Relaxed structures: Fm-3m Au(100) on Cmce LaOS(201)

6 cells of Au(100) on 1 of LaOS(201), with [01-1] along [010]; the film is strained by +1.9% and +1.6% in the plane and −3.3% along its normal. The learned potential PET-MAD placed the film on the substrate, for up to three pairs of terminations. DFT then relaxed up to 6 Å on each side of the interface, with the rest of the substrate held and the rest of the film rigid, and the same atoms of each slab alone.

The interface (Au36La18O18S18), relaxed in r2SCAN+rVV10:
90
Lattice="5.9275 0 0 -2.9637 8.8638 0 0 0 44.8" pbc="T T F"
S 4.667 0.843 6.53
O 1.775 4.88 6.626
La 0.291 3.347 7.027
S 0.141 0.544 8.054
La 2.875 5.381 8.412
O 4.566 3.624 8.649
O 1.632 3.463 8.914
La 3.195 1.593 9.079
S 0.786 7.49 9.291
S -0.757 6.521 10.364
La 0.094 3.405 10.691
O 1.579 1.47 10.921
O 4.525 1.611 11.01
La 2.972 8.54 11.277
S 2.227 5.52 11.493
S 3.703 4.492 12.603
La 2.964 1.43 12.837
O -1.514 8.43 13.154
O 1.45 8.43 13.154
La 0 6.566 13.47
S 0.739 3.503 13.704
S -0.739 2.513 14.806
La 2.964 8.315 15.041
O -1.45 6.451 15.357
O 1.514 6.451 15.357
La 2.964 4.587 15.673
S 2.224 1.524 15.907
S 3.703 0.535 17.009
La 0 6.336 17.244
O 1.45 4.472 17.56
O 4.413 4.472 17.56
La 0 2.608 17.876
S -2.224 8.409 18.111
S 2.224 7.42 19.213
La 2.964 4.357 19.447
O 1.514 2.494 19.763
O 4.478 2.494 19.763
La 2.964 0.629 20.079
S -0.739 6.431 20.314
S 0.707 5.415 21.448
La 0.029 2.37 21.656
O 1.447 0.488 21.896
O 4.39 0.524 22.012
La 2.909 7.507 22.269
S 3.702 4.384 22.586
S 2.155 3.441 23.664
La 2.882 0.438 23.833
O -1.472 7.44 24.04
O 1.395 7.289 24.255
La -0.154 5.481 24.519
S -0.144 1.569 24.871
La 2.985 7.455 25.938
O -1.661 5.65 26.092
S 1.394 1.39 26.344
Au 1.29 3.049 28.183
Au 1.27 5.83 28.223
Au 4.232 2.605 28.329
Au -1.616 5.431 28.271
Au 1.237 8.661 28.386
Au -1.611 8.692 28.454
Au 2.802 7.165 30.248
Au -0.168 1.313 30.323
Au -0.181 4.211 30.297
Au 2.758 4.253 30.267
Au -0.234 7.129 30.313
Au 2.758 1.341 30.364
Au 1.294 2.796 32.305
Au 4.249 2.76 32.321
Au -1.696 5.691 32.293
Au 1.294 5.738 32.29
Au -1.676 8.671 32.298
Au 1.292 8.65 32.277
Au -0.196 1.287 34.286
Au 2.768 1.287 34.286
Au -0.196 4.241 34.286
Au 2.768 4.241 34.286
Au -0.196 7.196 34.286
Au 2.768 7.196 34.286
Au 1.284 2.758 36.294
Au 4.247 2.758 36.294
Au -1.68 5.713 36.294
Au 1.284 5.713 36.294
Au -1.68 8.667 36.294
Au 1.284 8.667 36.294
Au -0.196 1.282 38.259
Au 2.767 1.282 38.259
Au -0.196 4.237 38.259
Au 2.767 4.237 38.259
Au -0.196 7.191 38.259
Au 2.767 7.191 38.259

The strained slab of Fm-3m Au(100) alone (Au36), relaxed in r2SCAN+rVV10:
36
Lattice="5.9275 0 0 -2.9637 8.8638 0 0 0 23.04" pbc="T T F"
Au 1.289 2.749 6.582
Au 4.253 2.75 6.582
Au -1.675 5.706 6.582
Au 1.288 5.707 6.582
Au -1.674 8.66 6.582
Au 1.289 8.659 6.582
Au -0.195 1.274 8.531
Au 2.77 1.273 8.532
Au -0.195 4.228 8.53
Au 2.768 4.228 8.53
Au -0.195 7.183 8.533
Au 2.769 7.183 8.531
Au 1.285 2.752 10.526
Au 4.248 2.752 10.526
Au -1.679 5.706 10.526
Au 1.285 5.706 10.526
Au -1.679 8.661 10.527
Au 1.286 8.661 10.527
Au -0.198 1.275 12.518
Au 2.765 1.275 12.518
Au -0.198 4.229 12.518
Au 2.765 4.229 12.518
Au -0.198 7.184 12.518
Au 2.766 7.184 12.518
Au 1.281 2.746 14.525
Au 4.245 2.746 14.525
Au -1.682 5.701 14.525
Au 1.281 5.701 14.525
Au -1.682 8.655 14.525
Au 1.281 8.655 14.525
Au -0.199 1.27 16.49
Au 2.765 1.27 16.49
Au -0.199 4.225 16.49
Au 2.765 4.225 16.49
Au -0.199 7.179 16.49
Au 2.765 7.179 16.49
